Relaxed structures from a DFT study of P on Ge's site at the perfect screw dislocation in Ge (Fd-3m)

They can include metastable forms and reference structures, such as a clean host or a free molecule. Learned potentials proposed many of the starting structures, and made any amorphous part.

The defect in the dipole's cell (Ge575P, charge -1), relaxed in r2SCAN:
576
Lattice="21.2816 -19.7002 2.0054 20.7081 19.7002 -2.014 0 0 16.0607" pbc="T T T"
Ge 30.172 10.251 -0.985
Ge 27.837 9.477 -0.755
Ge 13.865 6.905 -0.659
Ge 13.869 9.364 -0.727
Ge 16.187 10.205 -0.586
Ge 23.175 10.285 -0.557
Ge 16.186 12.666 -0.561
Ge 25.488 13.591 -0.601
Ge 18.553 6.137 -0.485
Ge 25.523 6.194 -0.541
Ge 20.868 6.982 -0.469
Ge 20.857 9.442 -0.519
Ge 23.167 12.747 -0.514
Ge 18.501 13.506 -0.478
Ge 18.478 15.965 -0.35
Ge 23.228 2.891 -0.3
Ge 18.586 3.679 -0.335
Ge 20.783 16.821 -0.323
Ge 20.719 19.277 -0.073
Ge 14.19 -0.477 0.05
Ge 16.448 0.378 -0.03
Ge 40.816 0.401 -0.018
Ge 5.838 0.476 0.083
Ge 30.105 0.565 0.347
Ge 36.093 3.578 0.275
Ge 25.76 -3.66 0.413
Ge 14.115 -2.941 0.373
P 33.929 2.607 0.442
Ge 5.713 2.924 0.369
Ge 28.079 -2.808 0.561
Ge 8.047 3.673 0.625
Ge 11.836 -3.879 0.667
Ge 8.045 6.152 0.729
Ge 11.825 -6.299 0.75
Ge 30.461 -6.963 0.869
Ge 31.354 6.984 0.938
Ge 10.358 9.424 1.007
Ge 31.351 9.438 0.974
Ge 9.471 -6.988 1.092
Ge 10.359 6.956 1.089
Ge 32.775 -6.159 1.218
Ge 28.995 6.279 1.25
Ge 12.695 10.199 1.232
Ge 32.775 -3.678 1.316
Ge 26.676 10.29 1.301
Ge 7.067 -2.775 1.438
Ge 12.754 2.797 1.405
Ge 28.952 3.86 1.379
Ge 15.051 6.107 1.399
Ge 17.362 9.4 1.439
Ge 24.35 9.47 1.434
Ge 26.675 12.758 1.354
Ge 15.009 13.495 1.426
Ge 35.104 -2.922 1.541
Ge 22.041 6.166 1.548
Ge 17.371 6.941 1.495
Ge 24.355 7.011 1.474
Ge 19.679 10.242 1.487
Ge 19.67 12.701 1.524
Ge 21.984 13.545 1.518
Ge 4.751 -3.64 1.56
Ge 26.684 2.924 1.632
Ge 15.072 3.645 1.554
Ge 10.756 -0.57 1.672
Ge 19.76 2.855 1.71
Ge 22.064 3.706 1.693
Ge 21.952 16.003 1.654
Ge 34.979 -0.471 1.819
Ge 26.639 0.46 1.931
Ge 17.542 -0.456 2.039
Ge 24.382 -0.399 2.005
Ge 2.293 0.439 1.977
Ge 12.972 0.369 1.965
Ge 19.843 0.401 1.988
Ge 37.301 0.369 1.955
Ge 6.976 -0.34 2.111
Ge 20.044 -16.844 2.251
Ge 22.347 -15.986 2.282
Ge 22.238 -3.703 2.306
Ge 17.596 -2.913 2.279
Ge 37.222 2.819 2.299
Ge 22.319 -13.527 2.425
Ge 19.951 -7.009 2.438
Ge 22.266 -6.161 2.448
Ge 15.289 -3.758 2.382
Ge 24.544 -2.846 2.351
Ge 4.543 3.742 2.382
Ge 17.636 -12.793 2.471
Ge 24.634 -12.685 2.505
Ge 17.638 -10.323 2.525
Ge 24.632 -10.224 2.541
Ge 19.957 -9.472 2.478
Ge 15.301 -6.215 2.523
Ge 15.304 -13.639 2.56
Ge 26.955 -6.92 2.62
Ge 10.626 -2.895 2.614
Ge 32.393 3.72 2.562
Ge 12.979 -9.499 2.74
Ge 26.949 -9.378 2.683
Ge 12.988 -7.049 2.744
Ge 29.309 -3.645 2.696
Ge 29.292 -6.119 2.814
Ge 9.202 3.008 2.759
Ge 32.494 6.146 2.902
Ge 9.106 0.597 3.043
Ge 30.085 0.65 2.987
Ge 30.169 10.275 3.04
Ge 33.978 -7.046 3.224
Ge 8.3 -6.13 3.172
Ge 11.549 6.116 3.168
Ge 8.316 -3.655 3.285
Ge 31.619 -2.875 3.345
Ge 30.14 3.064 3.34
Ge 11.554 3.644 3.314
Ge 27.836 7.027 3.314
Ge 13.863 9.401 3.293
Ge 27.839 9.486 3.295
Ge 13.873 6.935 3.363
Ge 16.189 10.217 3.425
Ge 16.179 12.678 3.447
Ge 25.485 13.577 3.401
Ge 18.547 6.126 3.527
Ge 25.517 6.201 3.484
Ge 20.862 6.973 3.543
Ge 20.855 9.433 3.493
Ge 23.172 10.276 3.455
Ge 23.167 12.736 3.497
Ge 18.496 13.516 3.536
Ge 36.274 -3.742 3.554
Ge 3.548 -2.838 3.628
Ge 16.264 2.816 3.622
Ge 25.518 3.743 3.63
Ge 38.587 -2.911 3.675
Ge 23.222 2.891 3.731
Ge 18.576 3.667 3.677
Ge 18.471 15.976 3.665
Ge 20.778 16.825 3.695
Ge 38.536 -0.453 3.909
Ge 27.968 -0.33 3.892
Ge 33.953 0.419 3.943
Ge 3.382 -0.393 3.974
Ge 21.006 -0.424 4.028
Ge 16.311 0.369 3.992
Ge 23.288 0.436 4.001
Ge 40.837 0.401 3.969
Ge 20.698 19.28 3.968
Ge 13.992 -0.492 4.1
Ge 5.641 0.458 4.062
Ge 23.521 -16.808 4.263
Ge 18.838 -16.034 4.282
Ge 18.765 -3.735 4.303
Ge 21.07 -2.88 4.281
Ge 31.755 -0.552 4.294
Ge 21.143 -12.725 4.442
Ge 18.788 -6.193 4.438
Ge 25.745 -3.641 4.426
Ge 14.114 -2.941 4.388
Ge 5.714 2.922 4.383
Ge 36.017 3.639 4.375
Ge 18.827 -13.575 4.453
Ge 25.806 -13.502 4.516
Ge 21.136 -10.264 4.488
Ge 16.471 -9.495 4.548
Ge 23.456 -9.419 4.533
Ge 16.475 -7.035 4.517
Ge 23.451 -6.957 4.482
Ge 28.059 -2.77 4.547
Ge 33.669 2.856 4.459
Ge 14.128 -12.801 4.633
Ge 25.77 -6.108 4.581
Ge 11.782 -3.69 4.644
Ge 28.127 -12.685 4.692
Ge 14.158 -10.344 4.692
Ge 28.128 -10.228 4.707
Ge 7.993 3.86 4.68
Ge 11.781 -6.169 4.753
Ge 8.001 6.28 4.76
Ge 30.465 -6.981 4.889
Ge 31.324 7.006 4.944
Ge 30.457 -9.443 4.963
Ge 10.364 9.431 5.023
Ge 31.336 9.455 5.007
Ge 9.464 -6.964 5.124
Ge 10.356 6.969 5.098
Ge 32.819 -6.287 5.218
Ge 32.828 -3.865 5.288
Ge 29.019 6.166 5.284
Ge 12.692 10.215 5.276
Ge 26.653 10.32 5.319
Ge 7.078 -2.817 5.422
Ge 28.957 3.688 5.424
Ge 15.05 6.09 5.411
Ge 17.364 9.395 5.447
Ge 26.656 12.775 5.377
Ge 15.014 13.489 5.449
Ge 12.766 2.759 5.453
Ge 17.371 6.933 5.509
Ge 24.344 7.013 5.494
Ge 24.34 9.473 5.454
Ge 19.683 10.239 5.499
Ge 19.676 12.7 5.531
Ge 21.993 13.547 5.528
Ge 4.759 -3.662 5.561
Ge 35.105 -2.919 5.562
Ge 15.082 3.623 5.574
Ge 22.031 6.17 5.565
Ge 9.075 0.549 5.685
Ge 19.749 2.856 5.726
Ge 26.653 2.926 5.666
Ge 22.051 3.712 5.712
Ge 21.966 16.007 5.662
Ge 35.174 -0.45 5.857
Ge 26.819 0.477 5.916
Ge 17.537 -0.459 6.005
Ge 6.86 -0.39 5.977
Ge 24.507 -0.392 6.018
Ge 2.29 0.435 6.043
Ge 19.82 0.401 5.977
Ge 37.439 0.378 5.974
Ge 12.857 0.324 6.129
Ge 20.03 -16.846 6.253
Ge 22.34 -15.996 6.288
Ge 22.246 -3.692 6.326
Ge 17.588 -2.913 6.284
Ge 37.254 2.823 6.305
Ge 22.322 -13.536 6.437
Ge 15.284 -3.763 6.401
Ge 24.556 -2.838 6.378
Ge 4.539 3.739 6.39
Ge 17.649 -12.759 6.485
Ge 24.638 -12.692 6.52
Ge 17.646 -10.299 6.54
Ge 19.964 -9.457 6.497
Ge 19.958 -6.997 6.457
Ge 15.299 -6.221 6.529
Ge 22.274 -6.151 6.466
Ge 15.331 -13.601 6.586
Ge 24.63 -10.233 6.555
Ge 26.949 -6.95 6.627
Ge 9.204 2.873 6.625
Ge 12.97 -9.5 6.722
Ge 26.956 -9.417 6.69
Ge 12.979 -7.04 6.708
Ge 29.27 -3.658 6.678
Ge 32.489 3.637 6.668
Ge 29.272 -6.129 6.821
Ge 10.629 -3.023 6.777
Ge 31.723 -0.603 6.931
Ge 32.51 6.111 6.851
Ge 10.727 -0.614 7.062
Ge 30.157 10.278 7.063
Ge 8.278 -6.122 7.202
Ge 31.623 -3.015 7.215
Ge 11.528 6.109 7.176
Ge 33.974 -7.027 7.289
Ge 8.278 -3.656 7.337
Ge 11.513 3.635 7.297
Ge 27.822 7.041 7.285
Ge 13.87 9.363 7.301
Ge 27.827 9.491 7.283
Ge 30.184 2.895 7.405
Ge 13.866 6.904 7.37
Ge 16.19 10.2 7.436
Ge 25.487 13.592 7.432
Ge 18.554 6.137 7.547
Ge 25.513 6.199 7.496
Ge 20.857 9.441 7.514
Ge 23.174 10.286 7.476
Ge 16.191 12.657 7.455
Ge 23.167 12.747 7.519
Ge 18.504 13.504 7.546
Ge 36.278 -3.752 7.563
Ge 3.571 -2.842 7.632
Ge 20.869 6.981 7.565
Ge 38.584 -2.91 7.698
Ge 16.283 2.825 7.652
Ge 23.208 2.892 7.748
Ge 18.588 3.68 7.702
Ge 25.503 3.743 7.664
Ge 18.484 15.962 7.67
Ge 20.79 16.819 7.701
Ge 33.861 0.334 7.829
Ge 20.731 19.274 7.947
Ge 38.533 -0.456 7.97
Ge 3.527 -0.393 7.994
Ge 20.979 -0.424 8.019
Ge 27.853 -0.383 8.043
Ge 16.45 0.378 8.002
Ge 23.278 0.434 7.972
Ge 40.816 0.403 8.01
Ge 14.193 -0.476 8.082
Ge 5.844 0.47 8.111
Ge 23.512 -16.806 8.282
Ge 18.856 -16.024 8.298
Ge 18.755 -3.729 8.316
Ge 21.061 -2.878 8.294
Ge 30.07 0.562 8.318
Ge 25.752 -3.663 8.444
Ge 14.117 -2.94 8.403
Ge 5.717 2.92 8.394
Ge 36.065 3.619 8.388
Ge 18.835 -13.566 8.461
Ge 25.809 -13.503 8.539
Ge 21.149 -12.723 8.453
Ge 21.14 -10.264 8.501
Ge 23.457 -9.421 8.547
Ge 16.464 -7.034 8.534
Ge 23.451 -6.962 8.498
Ge 18.779 -6.189 8.453
Ge 33.745 2.761 8.525
Ge 14.137 -12.782 8.639
Ge 16.468 -9.494 8.565
Ge 25.771 -6.125 8.593
Ge 28.069 -2.814 8.589
Ge 14.141 -10.313 8.706
Ge 11.838 -3.878 8.699
Ge 8.049 3.671 8.652
Ge 28.122 -12.665 8.758
Ge 28.125 -10.211 8.752
Ge 11.825 -6.297 8.782
Ge 8.045 6.151 8.759
Ge 30.461 -6.969 8.898
Ge 31.352 6.961 8.943
Ge 30.461 -9.437 8.978
Ge 10.358 9.421 9.038
Ge 31.355 9.425 9.001
Ge 9.466 -6.969 9.14
Ge 10.359 6.954 9.119
Ge 32.776 -6.166 9.249
Ge 32.777 -3.687 9.345
Ge 28.994 6.28 9.273
Ge 12.695 10.194 9.262
Ge 26.672 10.294 9.341
Ge 12.753 2.798 9.437
Ge 28.997 3.862 9.372
Ge 15.05 6.107 9.429
Ge 26.672 12.762 9.391
Ge 15.021 13.463 9.448
Ge 7.067 -2.775 9.473
Ge 17.37 6.942 9.525
Ge 24.356 7.013 9.515
Ge 17.361 9.401 9.467
Ge 24.346 9.473 9.471
Ge 19.677 10.243 9.517
Ge 21.982 13.546 9.548
Ge 4.751 -3.64 9.593
Ge 35.115 -2.946 9.581
Ge 15.069 3.645 9.585
Ge 22.041 6.167 9.585
Ge 19.668 12.701 9.553
Ge 10.756 -0.569 9.705
Ge 26.714 2.925 9.653
Ge 22.064 3.707 9.742
Ge 21.951 16.003 9.684
Ge 34.997 -0.5 9.85
Ge 19.759 2.856 9.752
Ge 24.38 -0.396 10.038
Ge 2.301 0.438 10.001
Ge 12.972 0.369 9.995
Ge 19.843 0.402 10.024
Ge 37.313 0.368 9.983
Ge 26.638 0.46 9.962
Ge 17.542 -0.456 10.073
Ge 6.976 -0.341 10.145
Ge 20.038 -16.841 10.271
Ge 22.344 -15.985 10.306
Ge 22.238 -3.699 10.337
Ge 17.595 -2.913 10.311
Ge 37.267 2.82 10.334
Ge 15.288 -3.759 10.414
Ge 24.544 -2.844 10.382
Ge 4.548 3.742 10.406
Ge 22.32 -13.527 10.453
Ge 17.651 -12.769 10.497
Ge 24.634 -12.685 10.534
Ge 19.963 -9.463 10.51
Ge 19.954 -7.003 10.468
Ge 22.269 -6.157 10.48
Ge 15.33 -13.613 10.589
Ge 17.645 -10.308 10.554
Ge 24.633 -10.224 10.57
Ge 26.956 -6.921 10.65
Ge 15.299 -6.217 10.554
Ge 10.624 -2.895 10.644
Ge 26.95 -9.379 10.713
Ge 29.311 -3.65 10.722
Ge 32.563 3.622 10.717
Ge 12.982 -9.503 10.769
Ge 12.987 -7.052 10.775
Ge 29.293 -6.124 10.842
Ge 9.2 3.008 10.789
Ge 32.546 6.092 10.87
Ge 30.103 0.606 10.962
Ge 9.104 0.598 11.075
Ge 30.184 10.243 11.079
Ge 8.297 -6.124 11.216
Ge 11.548 6.115 11.199
Ge 33.98 -7.053 11.255
Ge 8.314 -3.651 11.326
Ge 30.212 3.01 11.298
Ge 11.551 3.644 11.345
Ge 13.862 9.4 11.325
Ge 27.846 9.475 11.325
Ge 31.625 -2.888 11.376
Ge 13.871 6.934 11.394
Ge 27.854 7.014 11.351
Ge 25.48 13.581 11.435
Ge 25.531 6.198 11.518
Ge 20.851 9.435 11.526
Ge 16.189 10.212 11.458
Ge 23.168 10.279 11.489
Ge 16.181 12.669 11.481
Ge 23.162 12.739 11.53
Ge 36.301 -3.788 11.569
Ge 18.544 6.13 11.56
Ge 20.86 6.976 11.576
Ge 18.496 13.513 11.568
Ge 38.601 -2.923 11.698
Ge 3.545 -2.836 11.658
Ge 16.259 2.816 11.654
Ge 18.569 3.67 11.712
Ge 25.57 3.74 11.669
Ge 18.473 15.973 11.697
Ge 20.778 16.825 11.726
Ge 23.256 2.894 11.767
Ge 38.564 -0.465 11.922
Ge 27.979 -0.335 11.911
Ge 3.382 -0.392 12.004
Ge 33.991 0.347 11.981
Ge 16.308 0.369 12.024
Ge 23.297 0.438 12.038
Ge 40.859 0.396 11.99
Ge 20.7 19.278 12
Ge 13.99 -0.493 12.131
Ge 21.012 -0.421 12.062
Ge 5.639 0.461 12.093
Ge 23.529 -16.808 12.283
Ge 18.871 -16.031 12.318
Ge 18.766 -3.733 12.335
Ge 21.073 -2.877 12.313
Ge 31.765 -0.563 12.315
Ge 14.112 -2.943 12.419
Ge 5.712 2.924 12.413
Ge 36.089 3.634 12.405
Ge 18.833 -13.571 12.48
Ge 25.807 -13.501 12.545
Ge 21.149 -12.721 12.472
Ge 21.141 -10.26 12.519
Ge 16.475 -7.034 12.548
Ge 23.455 -6.954 12.513
Ge 18.789 -6.192 12.47
Ge 25.749 -3.638 12.455
Ge 16.477 -9.494 12.58
Ge 23.46 -9.416 12.563
Ge 25.775 -6.106 12.611
Ge 28.066 -2.772 12.573
Ge 33.794 2.757 12.614
Ge 14.163 -12.796 12.654
Ge 28.128 -12.685 12.722
Ge 14.163 -10.34 12.725
Ge 28.129 -10.228 12.737
Ge 11.779 -3.693 12.674
Ge 7.991 3.86 12.71
Ge 11.78 -6.173 12.783
Ge 8 6.28 12.79
Ge 30.466 -6.983 12.92
Ge 30.457 -9.444 12.993
Ge 31.383 6.901 12.981
Ge 31.366 9.383 13.027
Ge 10.354 6.97 13.129
Ge 10.362 9.431 13.055
Ge 9.469 -6.982 13.156
Ge 32.82 -6.294 13.249
Ge 32.836 -3.874 13.32
Ge 29.052 6.139 13.312
Ge 12.691 10.213 13.308
Ge 26.659 10.313 13.348
Ge 15.048 6.091 13.442
Ge 26.657 12.77 13.405
Ge 7.07 -2.808 13.453
Ge 12.761 2.759 13.483
Ge 29.105 3.661 13.472
Ge 17.368 6.936 13.542
Ge 24.35 7.011 13.523
Ge 17.36 9.398 13.484
Ge 24.343 9.471 13.481
Ge 19.68 10.241 13.532
Ge 15.016 13.477 13.486
Ge 4.753 -3.658 13.595
Ge 35.138 -2.995 13.574
Ge 15.076 3.623 13.605
Ge 22.034 6.17 13.593
Ge 19.672 12.702 13.566
Ge 21.988 13.55 13.561
Ge 9.072 0.551 13.717
Ge 26.752 2.924 13.691
Ge 22.059 3.711 13.736
Ge 21.96 16.01 13.697
Ge 35.246 -0.556 13.84
Ge 19.753 2.857 13.751
Ge 17.537 -0.459 14.036
Ge 6.854 -0.383 14.011
Ge 19.82 0.401 14.008
Ge 37.477 0.352 13.985
Ge 26.853 0.474 13.952
Ge 24.529 -0.386 14.05
Ge 2.291 0.437 14.075
Ge 12.853 0.324 14.159
Ge 20.07 -16.85 14.277
Ge 22.366 -15.993 14.314
Ge 17.587 -2.914 14.316
Ge 37.331 2.802 14.305
Ge 15.283 -3.766 14.432
Ge 22.253 -3.688 14.356
Ge 24.566 -2.834 14.409
Ge 4.541 3.742 14.423
Ge 22.327 -13.533 14.467
Ge 17.658 -12.76 14.517
Ge 19.969 -9.455 14.528
Ge 19.962 -6.995 14.488
Ge 22.278 -6.148 14.497
Ge 15.342 -13.604 14.619
Ge 24.642 -12.688 14.55
Ge 17.651 -10.299 14.572
Ge 24.635 -10.228 14.586
Ge 15.299 -6.225 14.562
Ge 26.961 -9.41 14.721
Ge 12.977 -7.043 14.739
Ge 26.957 -6.942 14.658
Ge 29.288 -3.639 14.707
Ge 9.201 2.875 14.657
Ge 12.978 -9.505 14.755
Ge 10.626 -3.023 14.807
Ge 32.607 3.557 14.817
Ge 29.281 -6.116 14.85
Ge 32.555 6.062 14.949
Ge 31.755 -0.561 14.963
Ge 10.725 -0.614 15.092
Ge 8.278 -6.127 15.227
Ge 31.647 -2.984 15.243
Ge 11.528 6.109 15.207
Ge 33.973 -7.029 15.323
Ge 11.51 3.635 15.329
Ge 27.838 7.026 15.311
Ge 8.274 -3.657 15.361
Ge 30.259 2.901 15.547
Ge 36.283 -3.769 15.605
Ge 38.585 -2.916 15.732
Ge 3.566 -2.839 15.665
Ge 16.281 2.825 15.678
Ge 25.534 3.736 15.672
Ge 33.973 0.318 15.759
Ge 38.534 -0.462 16.007
Ge 3.521 -0.391 16.029
Ge 20.985 -0.424 16.047
Ge 23.286 0.434 15.999
Ge 27.885 -0.375 16.085
Ge 23.517 -16.805 16.317
Ge 18.908 -16.026 16.319
Ge 18.758 -3.729 16.346
Ge 21.065 -2.878 16.323
Ge 18.839 -13.571 16.494
Ge 21.151 -12.721 16.485
Ge 21.143 -10.263 16.532
Ge 23.454 -6.96 16.529
Ge 18.781 -6.189 16.484
Ge 25.809 -13.5 16.57
Ge 16.474 -9.494 16.597
Ge 23.46 -9.419 16.577
Ge 16.467 -7.034 16.566
Ge 25.774 -6.122 16.623
Ge 14.148 -12.774 16.67
Ge 14.147 -10.307 16.741
Ge 28.122 -12.662 16.789
Ge 28.125 -10.208 16.783
Ge 30.461 -9.432 17.009
